Relaxed structures from a DFT study of a vacancy of O in Al2O3 (R-3c)

They can include metastable forms and reference structures, such as a clean host or a free molecule. Learned potentials proposed many of the starting structures, and made any amorphous part.

A periodic cell (Al76O113), relaxed in r2SCAN:
189
Lattice="4.7594 10.9914 -4.332 7.1392 -9.6175 -4.332 -11.8986 -1.3739 -4.332" pbc="T T T"
O -0.729 -1.486 -11.913
O 1.649 0.109 -11.913
O -0.923 1.373 -11.913
Al -0.001 -0.001 -11.073
Al 0.004 -2.751 -10.589
Al -2.383 1.374 -10.587
Al 2.38 1.373 -10.588
O -1.652 -5.385 -9.746
O -3.838 -4.121 -9.747
O 0.922 -4.126 -9.746
O -1.649 -2.86 -9.748
O 3.108 -2.866 -9.745
O -4.03 -1.263 -9.746
O 0.729 -1.264 -9.747
O 5.487 -1.263 -9.747
O -1.459 0 -9.745
O 3.301 -0.002 -9.747
O -4.032 1.263 -9.744
O 0.729 1.262 -9.747
O 5.487 1.265 -9.748
O -1.65 2.858 -9.746
O 3.107 2.86 -9.746
O -3.836 4.119 -9.743
O 0.92 4.124 -9.746
O -1.65 5.385 -9.746
Al -4.76 -5.495 -8.905
Al 0.001 -5.498 -8.906
Al -2.378 -1.377 -8.909
Al 2.381 -1.377 -8.907
Al 7.139 -1.372 -8.908
Al -4.764 2.749 -8.89
Al 0.002 2.748 -8.908
Al 4.759 2.748 -8.906
Al -2.377 6.871 -8.904
Al -4.761 -8.244 -8.42
Al -2.38 -4.122 -8.423
Al 2.377 -4.123 -8.422
Al -4.76 -0.002 -8.424
Al 0.003 -0.002 -8.424
Al 4.759 0 -8.425
Al 9.519 0 -8.423
Al -2.379 4.123 -8.422
Al 2.38 4.124 -8.422
Al -4.76 8.239 -8.419
O -0.924 -9.617 -7.581
O -3.111 -8.355 -7.579
O -5.49 -6.758 -7.58
O -0.731 -6.758 -7.58
O -3.303 -5.495 -7.581
O 1.456 -5.494 -7.578
O -5.49 -4.233 -7.581
O -0.731 -4.232 -7.58
O 4.029 -4.235 -7.579
O -3.109 -2.634 -7.583
O 1.649 -2.637 -7.58
O 6.409 -2.637 -7.581
O -5.682 -1.375 -7.582
O -0.924 -1.371 -7.579
O 3.837 -1.375 -7.581
O 8.597 -1.374 -7.582
O -3.112 -0.106 -7.574
O 1.651 -0.111 -7.581
O 6.41 -0.111 -7.582
O -5.489 1.475 -7.579
O -0.723 1.485 -7.58
O 4.03 1.485 -7.581
O 8.789 1.485 -7.581
O -3.295 2.737 -7.578
O 1.459 2.749 -7.581
O 6.216 2.748 -7.581
O -5.487 3.997 -7.581
O -0.73 4.009 -7.578
O 4.029 4.011 -7.58
O 8.789 4.01 -7.581
O -7.868 5.605 -7.581
O -3.108 5.603 -7.578
O 1.649 5.609 -7.581
O -5.68 6.863 -7.579
O -0.922 6.875 -7.582
O -3.11 8.131 -7.58
Al -7.14 -6.87 -6.739
Al -2.381 -6.87 -6.739
Al 2.378 -6.867 -6.737
Al -4.761 -2.746 -6.739
Al -0.002 -2.747 -6.739
Al 4.759 -2.747 -6.74
Al 9.519 -2.748 -6.74
Al -7.141 1.375 -6.738
Al -2.367 1.374 -6.746
Al 2.381 1.373 -6.74
Al 7.138 1.375 -6.74
Al -4.762 5.471 -6.741
Al -0.002 5.501 -6.741
Al 4.759 5.495 -6.737
Al -2.376 9.619 -6.744
Al 2.374 -9.619 -6.271
Al -4.76 -5.492 -6.255
Al -0.002 -5.495 -6.255
Al 4.76 -5.494 -6.253
Al -7.139 -1.372 -6.255
Al -2.385 -1.375 -6.259
Al 2.379 -1.374 -6.257
Al 7.138 -1.374 -6.257
Al -9.52 2.748 -6.255
Al 0.004 2.75 -6.259
Al 4.759 2.748 -6.256
Al -2.384 6.869 -6.256
Al 2.379 6.87 -6.256
Al 7.14 6.867 -6.253
Al -4.722 2.674 -6.206
O 3.106 -8.133 -5.417
O 0.92 -6.868 -5.413
O 5.679 -6.87 -5.416
O -1.653 -5.605 -5.414
O 3.109 -5.607 -5.415
O 7.866 -5.607 -5.415
O -8.789 -4.012 -5.414
O -4.032 -4.003 -5.417
O 0.727 -4.009 -5.414
O 5.488 -4.01 -5.414
O -6.218 -2.744 -5.415
O -1.46 -2.745 -5.415
O 3.3 -2.748 -5.415
O -8.791 -1.486 -5.414
O -4.031 -1.473 -5.419
O 0.727 -1.483 -5.415
O 5.488 -1.485 -5.415
O -6.414 0.116 -5.417
O -1.664 0.119 -5.416
O 3.107 0.111 -5.415
O -8.602 1.373 -5.414
O 0.918 1.374 -5.415
O 5.68 1.372 -5.416
O -6.414 2.632 -5.412
O -1.664 2.629 -5.413
O 3.107 2.636 -5.415
O -4.03 4.221 -5.411
O 0.727 4.232 -5.414
O 5.487 4.23 -5.413
O -1.46 5.494 -5.415
O 3.3 5.496 -5.415
O 0.728 6.759 -5.415
O 5.488 6.757 -5.415
O 3.109 8.355 -5.415
O 0.922 9.62 -5.419
Al 4.756 -8.244 -4.574
Al -2.385 -4.118 -4.573
Al 2.378 -4.122 -4.572
Al -9.52 -0.002 -4.573
Al 0.003 0 -4.571
Al 4.758 -0.001 -4.573
Al -4.722 0.074 -4.623
Al -2.384 4.124 -4.572
Al 2.38 4.123 -4.573
Al 4.76 8.24 -4.573
Al 2.378 -6.871 -4.089
Al -4.764 -2.724 -4.089
Al -0.001 -2.749 -4.089
Al 4.758 -2.748 -4.089
Al -7.142 1.372 -4.09
Al -2.368 1.375 -4.084
Al 2.38 1.375 -4.089
Al -0.002 5.496 -4.091
Al 4.764 5.492 -4.086
O -3.11 -2.854 -3.251
O -0.73 -1.26 -3.251
O -3.296 0.011 -3.252
O -5.49 1.273 -3.25
O -3.113 2.854 -3.256
O -0.924 4.119 -3.25
O 1.651 -5.385 -3.248
O -0.923 -4.121 -3.248
O 3.837 -4.123 -3.248
O 1.65 -2.859 -3.248
O 4.03 -1.263 -3.249
O -5.488 -1.25 -3.248
O 1.458 -0.001 -3.248
O -0.724 1.263 -3.249
O 4.029 1.263 -3.249
O 1.649 2.859 -3.249
O 3.835 4.121 -3.248
O 1.649 5.384 -3.249
Al -2.379 -1.374 -2.407
Al 2.381 -1.375 -2.406
Al 0.001 2.749 -2.405
Al 0.002 -0.001 -1.921
O 0.921 -1.376 -1.082
O -1.65 -0.111 -1.084
O 0.728 1.485 -1.082
